Relaxed structures from a DFT study of a single Ni adatom on Ni(111) under 1.5% of biaxial tension

They can include metastable forms and reference structures, such as a clean host or a free molecule. Learned potentials proposed many of the starting structures, and made any amorphous part.

A clean slab (Ni64, net moment 51.8 μB), relaxed in r2SCAN+rVV10 with the first 32 atoms held:
64
Lattice="9.9501 0 0 4.9751 8.617 0 0 0 21.5" pbc="T T F"
Ni 1.244 0.718 2
Ni 3.731 0.718 2
Ni 6.219 0.718 2
Ni 8.706 0.718 2
Ni 2.487 2.872 2
Ni 4.975 2.872 2
Ni 7.463 2.872 2
Ni 9.95 2.872 2
Ni 3.731 5.027 2
Ni 6.219 5.027 2
Ni 8.706 5.027 2
Ni 11.194 5.027 2
Ni 4.975 7.181 2
Ni 7.463 7.181 2
Ni 9.95 7.181 2
Ni 12.438 7.181 2
Ni 2.487 1.436 4.001
Ni 4.975 1.436 4.001
Ni 7.463 1.436 4.001
Ni 9.95 1.436 4.001
Ni 3.731 3.59 4.001
Ni 6.219 3.59 4.001
Ni 8.706 3.59 4.001
Ni 11.194 3.59 4.001
Ni 4.975 5.745 4.001
Ni 7.463 5.745 4.001
Ni 9.95 5.745 4.001
Ni 12.438 5.745 4.001
Ni 6.219 7.899 4.001
Ni 8.706 7.899 4.001
Ni 11.194 7.899 4.001
Ni 13.681 7.899 4.001
Ni 0 0 5.978
Ni 2.488 0 5.978
Ni 4.975 0 5.978
Ni 7.463 0 5.978
Ni 1.244 2.154 5.978
Ni 3.731 2.154 5.978
Ni 6.219 2.154 5.978
Ni 8.706 2.154 5.978
Ni 2.487 4.309 5.978
Ni 4.975 4.309 5.978
Ni 7.463 4.309 5.978
Ni 9.95 4.309 5.978
Ni 3.731 6.463 5.978
Ni 6.219 6.463 5.978
Ni 8.706 6.463 5.978
Ni 11.194 6.463 5.978
Ni 1.244 0.718 7.942
Ni 3.731 0.718 7.942
Ni 6.219 0.718 7.942
Ni 8.706 0.718 7.942
Ni 2.487 2.872 7.942
Ni 4.975 2.872 7.942
Ni 7.463 2.872 7.942
Ni 9.95 2.872 7.942
Ni 3.731 5.027 7.942
Ni 6.219 5.027 7.942
Ni 8.706 5.027 7.942
Ni 11.194 5.027 7.942
Ni 4.975 7.181 7.942
Ni 7.463 7.181 7.942
Ni 9.95 7.181 7.942
Ni 12.438 7.181 7.942

A clean slab (Ni64, net moment 45.3 μB), relaxed in RPBE with the first 32 atoms held:
64
Lattice="10.2018 0 0 5.1009 8.835 0 0 0 22.0439" pbc="T T F"
Ni 1.275 0.736 2.051
Ni 3.826 0.736 2.051
Ni 6.376 0.736 2.051
Ni 8.927 0.736 2.051
Ni 2.55 2.945 2.051
Ni 5.101 2.945 2.051
Ni 7.651 2.945 2.051
Ni 10.202 2.945 2.051
Ni 3.826 5.154 2.051
Ni 6.376 5.154 2.051
Ni 8.927 5.154 2.051
Ni 11.477 5.154 2.051
Ni 5.101 7.363 2.051
Ni 7.651 7.363 2.051
Ni 10.202 7.363 2.051
Ni 12.752 7.363 2.051
Ni 2.55 1.472 4.102
Ni 5.101 1.472 4.102
Ni 7.651 1.472 4.102
Ni 10.202 1.472 4.102
Ni 3.826 3.681 4.102
Ni 6.376 3.681 4.102
Ni 8.927 3.681 4.102
Ni 11.477 3.681 4.102
Ni 5.101 5.89 4.102
Ni 7.651 5.89 4.102
Ni 10.202 5.89 4.102
Ni 12.752 5.89 4.102
Ni 6.376 8.099 4.102
Ni 8.927 8.099 4.102
Ni 11.477 8.099 4.102
Ni 14.027 8.099 4.102
Ni 0 0 6.123
Ni 2.551 0 6.123
Ni 5.101 0 6.123
Ni 7.651 0 6.123
Ni 1.275 2.209 6.123
Ni 3.826 2.209 6.123
Ni 6.376 2.209 6.123
Ni 8.927 2.209 6.123
Ni 2.55 4.418 6.123
Ni 5.101 4.418 6.123
Ni 7.651 4.418 6.123
Ni 10.202 4.418 6.123
Ni 3.826 6.626 6.123
Ni 6.376 6.626 6.123
Ni 8.927 6.626 6.123
Ni 11.477 6.626 6.123
Ni 1.275 0.736 8.126
Ni 3.826 0.736 8.126
Ni 6.376 0.736 8.126
Ni 8.927 0.736 8.126
Ni 2.55 2.945 8.126
Ni 5.101 2.945 8.126
Ni 7.651 2.945 8.126
Ni 10.202 2.945 8.126
Ni 3.826 5.154 8.126
Ni 6.376 5.154 8.126
Ni 8.927 5.154 8.126
Ni 11.477 5.154 8.126
Ni 5.101 7.363 8.126
Ni 7.651 7.363 8.126
Ni 10.202 7.363 8.126
Ni 12.752 7.363 8.126
